Relaxed structures: P63/mmc Ti(0001) on P63/mmc V2AlC(0001)

1 cell of Ti(0001) on 1 of V2AlC(0001), with [2-1-10] along [11-20]; the film is strained by −1.7% and −1.7% in the plane and +1.1% along its normal. The learned potential PET-MAD placed the film on the substrate, for up to three pairs of terminations. DFT then relaxed up to 6 Å on each side of the interface, with the rest of the substrate held and the rest of the film rigid, and the same atoms of each slab alone.

The interface (Al2C2Ti5V4), relaxed in r2SCAN+rVV10:
13
Lattice="2.8797 0 0 -1.4399 2.4939 0 0 0 35.84" pbc="T T F"
Al 0.002 1.667 6.65
V 1.441 0.833 8.854
C 0 0.004 9.978
V 0 1.665 11.11
Al 1.44 0.831 13.258
V 0.008 1.657 15.4
C -1.415 2.478 16.529
V 1.484 0.805 17.66
Ti -0.54 1.969 19.966
Ti 2.352 0.299 22.32
Ti -0.48 1.935 24.643
Ti 2.399 0.272 27.028
Ti -0.489 1.936 29.221

The strained slab of P63/mmc Ti(0001) alone (Ti5), relaxed in r2SCAN+rVV10:
5
Lattice="2.8797 0 0 -1.4399 2.4939 0 0 0 22.4" pbc="T T F"
Ti -0.49 1.93 6.626
Ti 2.402 0.26 8.807
Ti -0.464 1.915 11.196
Ti 2.416 0.251 13.581
Ti -0.472 1.915 15.774

The interface (Al2C2Ti5V4), relaxed in r2SCAN+rVV10:
13
Lattice="2.8797 0 0 -1.4399 2.4939 0 0 0 35.84" pbc="T T F"
V -0.001 1.661 6.722
C -1.44 2.493 7.786
V 1.442 0.831 8.921
Al 0 1.663 11.072
V 1.446 0.827 13.223
C -1.439 2.493 14.351
V -0.003 1.664 15.468
Al 1.441 0.83 17.624
Ti 0.003 1.659 19.942
Ti 2.874 0 22.214
Ti 0.003 1.657 24.574
Ti 1.442 2.488 26.958
Ti -0.006 1.658 29.151
